Relaxed point defects in CdSnAsP (I212121)

Each is one defect in a periodic cell, named by the atoms that it adds and removes. Nearby atoms may have rearranged, and its site needn't be the most stable one. Unless it was free, the lattice is the bulk crystal's, which may come from another functional.

One interstitial C atom (As12CCd12P12Sn12, charge -2), loosely relaxed in r2SCAN+rVV10:
49
Lattice="-2.9833 -9.0593 -5.8901 2.9833 -9.0593 5.8901 -11.9332 0 0" pbc="T T T"
Cd -8.89 -7.609 -4.65
Sn -6.151 -10.823 -4.643
Cd -3.008 -7.471 -4.639
Sn -12.039 -10.446 -4.512
As -10.338 -5.998 -3.134
As -7.404 -9.086 -3.032
As -1.554 -8.946 -2.992
As -4.506 -6.017 -3.044
As -4.524 -12.052 -2.927
As -10.603 -11.82 -2.859
Sn -11.702 -7.616 -1.64
Sn -5.936 -7.558 -1.509
Cd -2.829 -4.668 -1.544
Cd -8.955 -4.457 -1.497
Sn -11.95 -13.537 -1.437
Cd -8.769 -10.554 -1.354
Cd -2.982 -10.581 -1.424
Sn -6.011 -13.497 -1.341
P -1.159 -6.142 -0.257
P -4.43 -15.014 -0.065
P -7.564 -6.155 -0.105
P -10.461 -2.925 -0.05
P -7.384 -0.192 -0.058
P -10.386 -14.965 -0.045
P -1.509 -12.121 0.027
P -10.395 -9.06 -0.036
P -4.398 -8.924 -0.043
P -1.512 -0.117 0.041
P -7.37 -12.015 0.178
P -4.127 -4.289 0.601
Sn -2.768 -7.405 1.173
Cd -6.561 -4.348 1.34
Sn -8.979 -13.498 1.446
Sn -3.069 -13.53 1.446
Cd -0.14 -10.404 1.384
Sn -9.015 -7.524 1.417
Cd -0.056 -4.465 1.362
Cd -5.863 -10.389 1.484
C -3.864 -5.651 1.63
As 1.414 -11.97 2.899
As 1.471 -5.97 2.923
As -4.399 -11.946 2.992
As -7.503 -8.957 2.97
As -1.633 -8.927 2.959
As -4.931 -5.592 3.225
Sn -8.98 -10.516 4.427
Cd -5.836 -7.632 4.535
Cd 0.061 -7.597 4.47
Sn -2.629 -10.791 4.656

One interstitial C atom (As12CCd12P12Sn12, charge -4), loosely relaxed in r2SCAN+rVV10:
49
Lattice="-2.9833 -9.0593 -5.8901 2.9833 -9.0593 5.8901 -11.9332 0 0" pbc="T T T"
Cd -2.9 -7.512 -4.729
Sn -11.972 -10.645 -4.418
Cd -8.984 -7.612 -4.408
Sn -5.867 -10.448 -4.346
As -4.248 -5.985 -3.092
As -1.601 -9.095 -3.038
As -4.671 -12.159 -2.833
As -10.433 -11.988 -2.833
As -7.451 -9.059 -2.801
As -10.467 -6.103 -2.843
Sn -5.69 -7.523 -1.574
Sn -6.2 -13.94 -1.486
Sn -11.932 -13.684 -1.46
Sn -12.038 -7.681 -1.457
Cd -2.98 -10.703 -1.42
Cd -2.898 -4.572 -1.314
Cd -8.931 -10.553 -1.105
Cd -8.906 -4.861 -1.039
P -10.284 -14.992 -0.055
P -4.354 -9.051 -0.055
P -6.738 -5.88 -0.053
P -4.239 -2.675 -0.143
P -1.49 -12.218 0.011
P -1.354 -0.166 -0.007
P -7.485 -0.115 0.036
P -7.373 -12.215 0.089
P -10.69 -9.116 0.083
P -1.431 -6.145 0.055
P -10.419 -3.108 0.098
P -4.541 -15.031 0.181
Sn -9.472 -7.083 1.109
Cd -5.989 -10.477 1.415
Cd -5.707 -3.926 1.368
Sn -8.92 -13.553 1.533
Sn -2.993 -13.603 1.501
Cd -0.089 -10.734 1.534
Sn -3.073 -7.464 1.476
C -6.657 -6.779 1.46
Cd -0.063 -4.492 1.555
As -7.457 -8.389 2.248
As -5.173 -6.213 2.547
As -4.57 -12.151 3.036
As -1.508 -8.991 2.967
As -10.346 -12.066 3.079
As 1.234 -6.087 3.245
Sn -8.565 -10.452 4.315
Sn -3.017 -10.535 4.377
Cd -6.109 -7.804 4.501
Cd -0.106 -7.681 4.849

One interstitial C atom (As12CCd12P12Sn12, charge -3, atomic moments summing to 0.5 μB), loosely relaxed in r2SCAN+rVV10:
49
Lattice="-2.9833 -9.0593 -5.8901 2.9833 -9.0593 5.8901 -11.9332 0 0" pbc="T T T"
Sn -6.215 -10.858 -4.695
Cd -3.01 -7.478 -4.659
Cd -8.885 -7.653 -4.62
Sn -12.033 -10.439 -4.518
As -10.334 -6.011 -3.127
As -4.513 -6.042 -3.067
As -7.359 -9.098 -3.028
As -1.553 -8.943 -2.996
As -4.56 -12.047 -2.946
As -10.59 -11.794 -2.844
Sn -11.707 -7.617 -1.626
Cd -2.833 -4.701 -1.573
Cd -2.972 -10.61 -1.459
Sn -5.969 -7.537 -1.472
Cd -8.96 -4.451 -1.487
Sn -11.932 -13.528 -1.432
Sn -6.013 -13.509 -1.332
Cd -8.751 -10.521 -1.339
P -1.159 -6.142 -0.248
P -4.365 -8.937 -0.088
P -10.467 -2.912 -0.055
P -7.385 -0.197 -0.081
P -10.371 -14.964 -0.046
P -4.447 -15.022 -0.036
P -1.503 -12.117 0.025
P -10.403 -9.051 -0.012
P -7.584 -6.088 -0.041
P -1.516 -0.135 0.048
P -7.362 -12.008 0.191
P -4.099 -4.331 0.582
Sn -2.771 -7.437 1.171
Cd -6.519 -4.236 1.284
Sn -8.965 -13.498 1.449
Sn -3.064 -13.538 1.447
Cd -0.151 -10.403 1.404
Sn -9.039 -7.483 1.432
Cd -0.06 -4.456 1.374
Cd -5.835 -10.359 1.459
C -3.859 -5.688 1.632
As 1.423 -11.976 2.901
As -7.505 -8.946 2.942
As -4.41 -11.949 2.982
As -1.653 -8.949 2.987
As 1.447 -5.958 2.969
As -4.929 -5.578 3.208
Sn -8.977 -10.497 4.42
Cd -5.823 -7.626 4.506
Cd 0.041 -7.61 4.496
Sn -2.629 -10.838 4.669

One interstitial C atom (As12CCd12P12Sn12, charge -1, atomic moments summing to 0.5 μB), loosely relaxed in r2SCAN+rVV10:
49
Lattice="-2.9833 -9.0593 -5.8901 2.9833 -9.0593 5.8901 -11.9332 0 0" pbc="T T T"
Cd -8.964 -7.561 -4.678
Cd -3.052 -7.56 -4.659
Sn -6.088 -10.817 -4.498
Sn -12.011 -10.47 -4.51
As -7.492 -9.093 -3.069
As -10.366 -5.978 -3.105
As -1.53 -8.965 -3
As -4.479 -6.061 -3.036
As -4.42 -12.03 -2.876
As -10.537 -11.918 -2.941
Sn -11.724 -7.611 -1.621
Sn -5.952 -7.61 -1.558
Cd -2.809 -4.679 -1.563
Sn -11.93 -13.564 -1.459
Cd -8.948 -4.442 -1.495
Cd -8.805 -10.601 -1.371
Cd -2.906 -10.532 -1.358
Sn -5.933 -13.405 -1.271
P -7.59 -6.23 -0.168
P -1.194 -6.146 -0.227
P -10.414 -9.087 -0.055
P -7.4 -0.183 -0.078
P -10.411 -15.018 -0.049
P -4.422 -14.997 -0.028
P -1.471 -12.143 0.028
P -4.453 -8.949 -0.04
P -10.461 -2.935 -0.043
P -1.599 -0.171 -0.017
P -7.389 -11.992 0.212
P -4.058 -4.128 0.593
Sn -2.887 -7.364 1.145
Cd -6.523 -4.467 1.237
Sn -9.009 -13.519 1.433
Cd -0.172 -10.371 1.392
Sn -9.018 -7.575 1.405
Cd -0.032 -4.489 1.362
Sn -3.022 -13.537 1.471
Cd -5.867 -10.414 1.55
C -3.892 -5.522 1.651
As 1.396 -11.964 2.872
As -1.691 -8.854 2.914
As -10.446 -6 2.911
As -4.341 -11.95 3.031
As -7.503 -8.955 3.001
As -4.861 -5.491 3.306
Sn -8.985 -10.555 4.418
Cd 0.008 -7.566 4.442
Cd -5.811 -7.595 4.507
Sn -2.596 -10.702 4.644

One interstitial C atom (As12CCd12P12Sn12, charge +3, atomic moments summing to 0.5 μB), loosely relaxed in r2SCAN+rVV10:
49
Lattice="-2.9833 -9.0593 -5.8901 2.9833 -9.0593 5.8901 -11.9332 0 0" pbc="T T T"
Cd -2.953 -7.407 -4.566
Sn -11.94 -10.519 -4.521
Sn -5.808 -10.322 -4.514
Cd -8.993 -7.638 -4.475
As -4.851 -12.398 -3.101
As -1.557 -9.054 -3.056
As -10.43 -11.992 -2.988
As -10.474 -6.079 -2.978
As -7.431 -9.089 -2.937
As -4.4 -5.98 -2.905
Sn -11.94 -13.552 -1.542
Sn -11.898 -7.671 -1.523
Sn -5.921 -7.538 -1.521
Cd -8.817 -10.673 -1.366
Cd -9.036 -4.526 -1.446
Cd -2.829 -10.469 -1.29
Cd -2.841 -4.623 -1.314
Sn -5.924 -13.739 -1.03
P -7.59 -6.23 -0.172
P -1.531 -12.202 -0.052
P -10.421 -9.12 -0.079
P -10.426 -14.895 -0.044
P -4.462 -8.975 -0.048
P -1.357 -6.216 -0.027
P -10.453 -2.914 -0.046
P -4.348 -15.176 0.181
P -7.433 -12.164 0.156
P -4.153 -3.307 0.562
Cd -0.057 -10.583 1.299
Cd -6.404 -4.635 1.274
Cd 0.076 -4.55 1.275
Cd -5.886 -10.519 1.369
Sn -9.029 -7.605 1.371
Sn -2.889 -7.6 1.379
Sn -9.012 -13.561 1.548
Sn -2.953 -13.574 1.522
C -3.418 -4.116 1.957
As -4.237 -5.689 2.747
As -7.435 -9.016 2.845
As -10.443 -6.022 2.879
As -4.497 -12.082 2.953
As 1.394 -12.01 2.989
As -1.475 -9.088 2.954
Sn -8.91 -10.528 4.37
Cd 0.004 -7.516 4.428
Sn -2.967 -10.633 4.463
Cd -6.172 -7.595 4.612
P -4.477 -9.085 5.802
P 1.611 -8.988 5.778

One interstitial C atom (As32CCd32P32Sn32, charge +2), relaxed in r2SCAN+rVV10:
129
Lattice="-11.9332 0 11.7803 11.9332 0 11.7803 0 12.0791 11.7803" pbc="T T T"
Cd -0.397 1.126 1.718
Sn -3.011 1.501 4.459
Cd 0.022 4.551 4.56
P -1.486 0.084 5.894
P 4.482 0.108 5.872
P 1.486 2.956 5.908
Sn -0.003 1.516 7.363
Sn -0.001 7.538 7.354
As -4.447 0.001 8.834
As 1.507 0.009 8.835
As 7.474 0.011 8.828
As -1.506 3.032 8.837
As 4.462 3.024 8.839
As 1.502 6.036 8.837
Cd -8.542 1.112 10.047
Sn -5.94 4.522 10.333
Sn 0 4.531 10.33
Sn 5.955 4.538 10.327
Sn -0.02 10.497 10.348
Cd -2.973 1.516 10.408
Cd 2.979 1.522 10.412
Cd 8.926 1.541 10.396
Cd -2.99 7.533 10.404
Cd 2.994 7.53 10.401
P -4.456 3.1 11.784
P 1.494 3.101 11.782
P 7.448 3.099 11.78
P -1.501 5.966 11.776
P 4.47 5.965 11.789
P 1.494 9.097 11.786
Cd -5.942 1.535 13.144
Cd 0.001 1.519 13.135
Cd 5.954 1.518 13.141
Sn -2.973 4.537 13.248
Sn 2.98 4.53 13.241
Sn 8.929 4.527 13.228
Cd -0.014 7.526 13.152
Sn 3.001 10.509 13.222
Sn -3.073 10.488 13.274
As -7.518 3.041 14.642
As -4.495 0.017 14.735
As 1.473 0.012 14.73
As 7.421 0.003 14.733
As -1.475 3.021 14.727
As 4.49 3.03 14.729
As -4.495 6.033 14.723
As 1.479 6.038 14.731
As 7.458 6.04 14.733
As -1.495 9.037 14.734
As 4.509 9.05 14.734
As 10.426 3.06 14.778
As 1.545 12.019 14.775
Sn -2.988 1.529 16.218
Sn 2.984 1.518 16.205
Sn -8.946 1.559 16.23
Sn -2.997 7.529 16.231
Sn 2.984 7.545 16.208
Sn -8.939 7.567 16.224
Sn 8.951 7.567 16.214
Cd -5.996 4.511 16.265
Cd -0.009 4.539 16.298
Cd 5.961 4.537 16.299
Cd -0.034 10.532 16.338
Cd -5.977 10.561 16.316
Cd 5.969 10.583 16.307
P -1.496 0.106 17.689
P 4.471 0.086 17.673
P -4.482 2.97 17.67
P 1.49 2.954 17.66
P 7.454 2.956 17.673
P -7.46 6.105 17.657
P -1.492 6.106 17.687
P 4.486 6.128 17.668
P 10.436 6.125 17.669
P -4.482 8.979 17.676
P 1.502 8.982 17.674
P 7.454 8.992 17.669
Cd -8.942 4.538 19.04
Cd 8.958 4.534 19.031
Cd 2.958 4.558 18.988
Cd -2.979 10.562 19.022
Cd 2.978 10.606 19.006
Sn -5.963 1.528 19.13
Sn 5.987 1.503 19.112
Sn -0.013 1.56 19.119
Cd -2.974 4.522 19.062
Sn -5.967 7.531 19.121
Sn -0.017 7.565 19.123
Sn 5.965 7.566 19.129
As 4.484 3.067 20.566
As -4.462 6.038 20.628
As 7.46 6.038 20.605
As 1.55 6.093 20.604
As -7.461 9.048 20.618
As 10.409 9.049 20.599
As -1.498 9.07 20.621
As 4.472 9.11 20.584
As -1.443 3.059 20.69
Sn 0.047 4.649 22.125
Sn -5.873 10.479 22.089
Sn 0 10.59 22.106
Sn 5.957 10.597 22.103
Cd -2.948 7.529 22.175
Cd 2.999 7.637 22.171
P 4.451 5.98 23.502
P 7.413 9.096 23.533
P 10.316 11.899 23.513
P 1.533 2.021 23.581
C 1.494 3.643 23.566
P -1.469 5.978 23.607
P -4.412 9.083 23.582
P 1.494 9.161 23.563
P -7.336 11.897 23.601
P -1.496 12.016 23.562
P 4.466 12.018 23.564
Cd -5.959 7.534 24.919
Cd 5.936 7.532 24.938
Cd -0.026 7.635 24.933
Sn 2.937 4.657 25.006
Sn -2.983 10.592 25.027
Sn 2.979 10.59 25.025
As 1.428 6.098 26.519
As -1.486 9.11 26.538
As 4.482 9.067 26.502
Cd 0.005 10.606 28.108
P 1.477 8.983 29.455
Cd 3.011 10.541 30.782
Cd -2.989 10.582 30.801
As 1.42 12.021 32.363

One interstitial C atom (As32CCd32P32Sn32), relaxed in r2SCAN+rVV10:
129
Lattice="-11.9332 0 11.7803 11.9332 0 11.7803 0 12.0791 11.7803" pbc="T T T"
Sn -3.001 1.472 4.408
P 4.442 0.103 5.786
P 1.472 2.928 5.846
P -1.491 0.052 5.855
Sn -0.01 1.494 7.314
Sn -0.009 7.495 7.325
Sn -5.965 1.466 7.363
As -1.506 3.008 8.804
As 4.437 3.005 8.811
As 1.5 6.003 8.821
Sn -5.902 4.525 10.3
Sn -0.002 4.499 10.316
Sn 5.931 4.509 10.327
Sn -0.015 10.505 10.329
Cd -8.514 1.184 10.388
Cd -2.961 1.485 10.391
Cd 2.964 1.492 10.384
Cd 8.889 1.535 10.355
Cd -2.995 7.517 10.398
Cd 2.981 7.514 10.394
P -4.439 3.076 11.769
P 1.493 3.074 11.776
P 7.422 3.084 11.788
P -1.496 5.932 11.771
P 4.457 5.945 11.793
P 1.486 9.085 11.78
Cd 11.475 1.188 13.132
Cd 0.014 1.493 13.15
Cd 5.939 1.479 13.133
Cd -0.005 7.502 13.143
Cd -5.919 1.526 13.172
Sn -2.967 4.504 13.248
Sn 2.975 4.501 13.25
Sn -3.107 10.415 13.243
Sn 2.972 10.516 13.238
Sn 8.874 4.547 13.256
As -7.539 3.056 14.571
As -1.469 2.992 14.744
As 4.479 2.988 14.744
As 10.422 3.003 14.681
As -4.484 5.998 14.738
As 1.47 6.001 14.746
As -1.513 8.996 14.729
As 4.465 9.01 14.739
As 1.424 12.063 14.653
As -4.461 0.005 14.76
As 7.394 6.015 14.799
Sn -8.999 1.537 16.106
Sn 2.978 1.486 16.248
Cd -6.011 4.443 16.226
Cd -11.886 4.513 16.205
Sn -8.961 7.526 16.205
Sn 2.978 7.5 16.239
Sn 8.944 7.546 16.218
Sn -2.956 1.498 16.272
Cd -0.009 4.501 16.339
Sn -2.987 7.49 16.251
Cd -5.984 10.546 16.327
Cd -0.004 10.527 16.275
Cd 5.954 10.542 16.272
Cd 5.921 4.489 16.365
P -7.458 6.072 17.626
P 10.47 6.077 17.601
P 4.458 0.04 17.704
P -4.48 2.947 17.679
P 1.488 2.922 17.712
P 7.452 2.887 17.67
P -1.501 6.067 17.723
P 4.439 6.074 17.734
P -4.483 8.947 17.672
P 1.469 8.943 17.661
P 7.447 8.974 17.667
P -1.463 0.112 17.782
Cd 2.956 10.6 18.934
Cd -8.964 4.51 18.99
Cd 8.976 4.504 18.957
Cd -2.979 10.554 19.002
Sn -6.01 1.494 19.08
Cd -2.946 4.447 19.118
Cd 2.917 4.512 19.112
Sn -5.976 7.493 19.101
Sn 5.96 7.541 19.124
Sn -0.004 7.519 19.153
Sn 0.034 1.543 19.255
As 4.459 9.119 20.537
As 4.48 2.999 20.644
As -4.482 5.996 20.61
As 7.504 6.015 20.553
As -7.44 9.01 20.617
As 10.433 9.009 20.591
As -1.498 9.066 20.602
As -4.447 12.035 20.625
As 1.494 12.065 20.582
As 7.431 12.077 20.58
As 1.465 6.038 20.698
As -1.407 3.078 20.791
Cd -3.026 7.561 22.117
Cd 3.013 7.618 22.119
Sn -5.851 10.422 22.117
Sn 0.011 10.559 22.1
Sn 5.947 10.569 22.092
Sn -0.031 4.692 22.371
P 4.577 6.06 23.445
P 10.172 11.768 23.422
P 7.374 9.047 23.515
P 4.445 11.989 23.55
P 1.492 2.074 23.551
C 1.489 3.753 23.582
P -4.394 9.05 23.617
P 1.493 9.123 23.559
P -1.479 11.992 23.562
P -1.635 6.107 23.663
P -7.231 11.784 23.682
Sn 3 4.674 24.804
Cd -5.959 7.516 24.934
Cd 5.962 7.527 24.974
Cd -0.046 7.634 24.984
Sn -2.959 10.571 25.044
Sn 2.971 10.557 25.024
As 1.499 6.06 26.431
As 4.472 9.052 26.516
As 7.411 12.032 26.497
As 1.476 12.063 26.532
As -1.472 9.124 26.6
Cd 0.022 10.611 28.187
P 1.498 8.946 29.472
Cd -2.987 10.545 30.82
Cd 2.967 10.528 30.846
As 1.532 12.054 32.475

One interstitial C atom (As32CCd32P32Sn32, charge +1, atomic moments summing to 0.5 μB), loosely relaxed in r2SCAN+rVV10:
129
Lattice="-11.9332 0 11.7803 11.9332 0 11.7803 0 12.0791 11.7803" pbc="T T T"
Cd -0.368 1.121 1.652
Sn -3.003 1.507 4.442
Cd 0.036 4.555 4.523
P -1.495 0.083 5.887
P 4.473 0.117 5.853
P 1.484 2.955 5.893
Sn -5.947 1.503 7.345
Sn -0.003 1.515 7.349
As 1.504 0.01 8.83
As 7.473 0.018 8.826
As -1.504 3.027 8.831
As 4.464 3.025 8.836
As 1.505 6.031 8.833
Cd -8.582 1.109 10.101
Sn -5.942 4.536 10.332
Sn 0 4.529 10.327
Sn 5.958 4.536 10.329
Sn -0.012 10.515 10.342
Cd -2.976 1.512 10.406
Cd 2.981 1.519 10.407
Cd 8.934 1.546 10.398
Cd -2.992 7.531 10.392
Cd 2.992 7.532 10.4
P -4.457 3.1 11.779
P 1.495 3.099 11.781
P 7.451 3.103 11.787
P -1.502 5.964 11.771
P 4.471 5.966 11.79
P 1.495 9.101 11.783
Cd -5.947 1.536 13.149
Cd 0.004 1.516 13.139
Cd 5.96 1.513 13.141
Cd -0.008 7.525 13.145
Sn -2.974 4.533 13.245
Sn 2.983 4.528 13.243
Sn 2.992 10.523 13.227
Sn -3.072 10.472 13.254
As -7.532 3.049 14.618
As -4.489 0.018 14.74
As 1.481 0.012 14.733
As -1.473 3.02 14.729
As 4.493 3.026 14.731
As -4.492 6.026 14.728
As 1.479 6.035 14.731
As -1.502 9.022 14.728
As 4.494 9.046 14.736
As 10.444 3.048 14.75
As 7.451 6.037 14.755
As 1.51 11.996 14.787
Sn -2.98 1.526 16.228
Sn 2.987 1.518 16.217
Sn -8.964 1.555 16.192
Cd -6.006 4.488 16.248
Sn -2.991 7.515 16.238
Sn 2.977 7.544 16.218
Sn -8.942 7.553 16.211
Sn 8.954 7.568 16.22
Cd -0.005 4.534 16.306
Cd 5.95 4.537 16.316
Cd -0.051 10.518 16.338
Cd -5.965 10.564 16.314
Cd 5.964 10.58 16.302
P -7.455 6.096 17.645
P -1.484 0.115 17.708
P 4.482 0.084 17.675
P -4.478 2.97 17.67
P 1.494 2.954 17.672
P 7.455 2.95 17.672
P -1.49 6.096 17.699
P 4.468 6.122 17.687
P 10.453 6.121 17.655
P -4.479 8.97 17.674
P 1.487 8.974 17.678
P 7.455 8.995 17.672
Cd -8.942 4.533 19.029
Cd 8.969 4.534 19.015
Cd 2.952 4.551 19.032
Cd -2.983 10.563 19.022
Cd 2.969 10.612 18.987
Sn -5.968 1.525 19.119
Cd -2.947 4.489 19.083
Sn -11.928 7.539 19.129
Sn -5.963 7.515 19.113
Sn -0.006 7.551 19.136
Sn 5.961 7.566 19.127
Sn 0.012 1.553 19.154
As 4.479 3.047 20.597
As -4.458 6.023 20.616
As 7.464 6.031 20.587
As 1.526 6.085 20.632
As -7.445 9.034 20.616
As 10.422 9.046 20.601
As -1.498 9.071 20.616
As 4.468 9.121 20.572
As -4.451 12.07 20.622
As -1.411 3.059 20.726
Sn -5.876 10.473 22.105
Sn 0 10.586 22.106
Sn 5.963 10.594 22.099
Sn 0.043 4.661 22.208
Cd -2.969 7.539 22.163
Cd 3.007 7.633 22.159
P 4.491 6.02 23.499
P 7.407 9.086 23.529
P 10.296 11.881 23.508
P 1.521 2.055 23.573
C 1.496 3.703 23.572
P -1.514 6.027 23.618
P -4.413 9.078 23.591
P 1.497 9.157 23.559
P -7.328 11.889 23.606
P -1.495 12.014 23.564
P 4.468 12.017 23.56
Sn 2.946 4.662 24.934
Cd -5.96 7.529 24.934
Cd 5.954 7.54 24.947
Cd -0.025 7.639 24.944
Sn -3.003 4.541 25.017
Sn -2.98 10.589 25.032
Sn 2.984 10.585 25.024
As 1.455 6.095 26.491
As 4.486 9.07 26.508
As 7.431 12.074 26.505
As -1.481 9.118 26.552
Cd 0.015 10.611 28.124
P 1.488 8.972 29.445
Cd 3.032 10.519 30.772
Cd -2.983 10.582 30.81
As 1.46 11.986 32.337

One interstitial Co atom (As12Cd12CoP12Sn12, charge +3, atomic moments summing to 2 μB), loosely relaxed in r2SCAN+rVV10:
49
Lattice="-2.9833 -9.0593 -5.8901 2.9833 -9.0593 5.8901 -11.9332 0 0" pbc="T T T"
Cd -8.966 -7.439 -4.556
Cd -3 -7.548 -4.499
Sn -12.133 -10.62 -4.425
Sn -5.82 -10.535 -4.444
Co -8.889 -10.666 -4.282
As -10.497 -12.066 -2.995
As -7.452 -9.042 -3.013
As -4.445 -12.107 -2.93
As -1.569 -9.043 -2.893
As -10.451 -6.032 -2.93
As -4.492 -6.032 -2.941
Sn -6.017 -13.573 -1.463
Sn -11.908 -13.681 -1.392
Sn -11.944 -7.555 -1.44
Sn -5.97 -7.529 -1.413
Cd -8.973 -4.535 -1.36
Cd -8.976 -10.557 -1.31
Cd -3.002 -10.612 -1.329
Cd -3.03 -4.569 -1.314
P -4.482 -15.004 -0.064
P -7.517 -12.158 0.006
P -1.468 -12.177 -0.01
P -10.439 -8.964 0.023
P -4.504 -9.004 -0.001
P -7.516 -6.13 -0.009
P -1.523 -6.131 0.015
P -10.528 -2.987 -0.04
P -10.4 -15.057 0.06
P -4.554 -2.849 0.092
P -7.369 -0.267 0.135
Cd -6.016 -10.583 1.337
Cd 0 -10.582 1.327
Sn -2.993 -13.612 1.419
Sn -3.02 -7.562 1.448
Cd -5.989 -4.669 1.382
Cd -0.026 -4.581 1.366
Sn -8.99 -13.571 1.519
Sn -8.93 -7.576 1.507
As -4.542 -12.12 2.884
As -1.474 -9.046 2.899
As -10.437 -6.022 2.941
As 1.386 -12.069 2.983
As -7.391 -9.065 2.994
As -4.52 -6.09 3
Sn -2.997 -10.611 4.284
Sn -8.978 -10.572 4.397
Cd -0.022 -7.545 4.489
Cd -5.903 -7.622 4.647
P 1.517 -9.077 5.838

One interstitial Co atom (As12Cd12CoP12Sn12, charge +1, atomic moments summing to 1.9 μB), loosely relaxed in r2SCAN+rVV10:
49
Lattice="-2.9833 -9.0593 -5.8901 2.9833 -9.0593 5.8901 -11.9332 0 0" pbc="T T T"
Cd -2.952 -7.596 -4.54
Cd -8.943 -7.541 -4.506
Sn -11.833 -10.555 -4.406
Sn -6.107 -10.573 -4.422
As -4.481 -12.046 -2.971
As -4.452 -6.073 -2.967
As -10.401 -12.112 -2.911
As -13.404 -9.081 -2.946
As -7.515 -9.042 -2.892
As -10.445 -6.044 -2.938
Sn -5.957 -13.639 -1.461
Sn -5.966 -7.537 -1.453
Sn -11.952 -13.591 -1.443
Cd -2.982 -10.56 -1.357
Sn -11.931 -7.553 -1.444
Cd -2.99 -4.548 -1.373
Cd -8.951 -10.595 -1.32
Cd -9.034 -4.544 -1.315
P -10.455 -15.052 -0.026
P -4.47 -15.027 0.028
P -7.434 -12.188 -0.013
P -1.53 -12.171 0.002
P -10.447 -8.992 0.003
P -4.482 -8.985 -0.008
P -7.477 -6.109 -0.003
P -1.515 -6.138 -0.014
P -4.508 -2.975 -0.027
P -7.427 -0.056 -0.002
P -1.544 -0.082 -0.046
P -10.49 -2.838 0.072
Co -0.453 -1.703 0.922
Cd -5.94 -10.609 1.335
Cd -0.006 -10.596 1.32
Sn -8.941 -13.636 1.407
Sn -8.962 -7.547 1.433
Cd -5.973 -4.561 1.365
Cd -0.012 -4.612 1.351
Sn -2.996 -13.595 1.492
Sn -2.979 -7.58 1.452
As -10.468 -12.139 2.877
As -1.478 -9.105 2.928
As -7.404 -9.032 2.885
As -4.474 -6.066 2.927
As 1.488 -6.049 2.949
As -4.53 -12.102 2.989
Sn -8.92 -10.598 4.239
Sn -3.001 -10.576 4.425
Cd -5.955 -7.561 4.53
Cd -0.076 -7.514 4.471

One interstitial Co atom (As12Cd12CoP12Sn12, charge -1), loosely relaxed in r2SCAN+rVV10:
49
Lattice="-2.9833 -9.0593 -5.8901 2.9833 -9.0593 5.8901 -11.9332 0 0" pbc="T T T"
Cd -2.952 -7.683 -4.591
Sn -5.827 -10.635 -4.512
Sn -11.845 -10.613 -4.412
Cd -8.893 -7.623 -4.399
As -13.426 -9.14 -2.959
As -4.422 -6.111 -2.97
As -4.478 -12.159 -2.869
As -10.38 -12.122 -2.868
As -7.369 -9.178 -2.937
As -10.449 -6.067 -2.902
Sn -5.983 -7.545 -1.47
Sn -11.952 -13.618 -1.439
Sn -6.005 -13.612 -1.382
Cd -3.022 -10.591 -1.361
Sn -11.99 -7.571 -1.438
Cd -3.036 -4.538 -1.35
Cd -8.929 -10.564 -1.318
Cd -9.135 -4.456 -1.269
P -10.452 -15.083 -0.019
P -1.537 -12.189 0.002
P -10.437 -8.961 0.003
P -4.466 -8.959 -0.009
P -7.497 -6.071 -0.047
P -1.517 -6.109 0.015
P -4.498 -2.96 0.04
P -7.41 -0.06 0.037
P -4.534 -15.025 0.11
P -7.485 -12.178 0.056
P -10.57 -2.735 0.058
Co -0.364 -1.55 0.685
Cd -5.875 -10.637 1.324
Cd -0.002 -10.596 1.29
Cd -0.036 -4.489 1.33
Sn -8.964 -13.667 1.437
Sn -8.925 -7.532 1.439
Cd -5.969 -4.581 1.387
Sn -2.981 -13.616 1.515
Sn -2.983 -7.558 1.472
As 1.408 -12.176 2.84
As -7.375 -9.081 2.831
As -1.464 -9.091 2.927
As -10.461 -6.02 2.903
As -4.499 -12.111 3.026
As -4.492 -6.085 2.983
Sn -9.07 -10.501 4.141
Sn -2.967 -10.568 4.463
Cd -5.983 -7.628 4.537
Cd -0.139 -7.419 4.479
P 1.463 -9.021 5.68

One interstitial Co atom (As12Cd12CoP12Sn12, atomic moments summing to 1.1 μB), loosely relaxed in r2SCAN+rVV10:
49
Lattice="-2.9833 -9.0593 -5.8901 2.9833 -9.0593 5.8901 -11.9332 0 0" pbc="T T T"
Cd -2.974 -7.68 -4.578
Sn -11.846 -10.605 -4.379
Sn -5.915 -10.6 -4.443
Cd -8.93 -7.6 -4.437
As -4.432 -6.107 -2.977
As -10.378 -12.13 -2.877
As -4.472 -12.145 -2.903
As -13.405 -9.104 -2.939
As -7.429 -9.121 -2.913
As -10.449 -6.052 -2.908
Sn -5.978 -7.538 -1.46
Sn -11.944 -13.614 -1.433
Sn -6.011 -13.616 -1.409
Cd -3.003 -10.585 -1.371
Sn -11.969 -7.543 -1.425
Cd -3.023 -4.556 -1.352
Cd -8.945 -10.572 -1.312
Cd -9.079 -4.47 -1.308
P -10.463 -15.09 -0.012
P -7.483 -12.184 0.037
P -1.535 -12.185 -0.005
P -10.447 -8.966 0.004
P -4.463 -8.966 -0.02
P -7.488 -6.072 -0.035
P -1.511 -6.107 0.026
P -4.476 -2.958 0.027
P -7.433 -0.081 0.034
P -4.535 -15.014 0.087
P -10.531 -2.767 0.053
Co -0.351 -1.558 0.736
Cd -5.885 -10.633 1.311
Cd -0.01 -10.594 1.297
Sn -8.967 -13.666 1.431
Sn -8.929 -7.536 1.428
Cd -5.954 -4.572 1.375
Cd 0.016 -4.535 1.352
Sn -2.983 -13.611 1.501
Sn -2.984 -7.565 1.471
As 1.41 -12.171 2.849
As -7.369 -9.065 2.829
As -1.472 -9.097 2.929
As -10.439 -6.045 2.931
As -4.491 -12.098 3.005
As -4.496 -6.087 2.972
Sn -9.031 -10.519 4.137
Sn -2.969 -10.573 4.464
Cd -5.981 -7.618 4.543
Cd -0.156 -7.422 4.466
P 1.412 -9.088 5.691
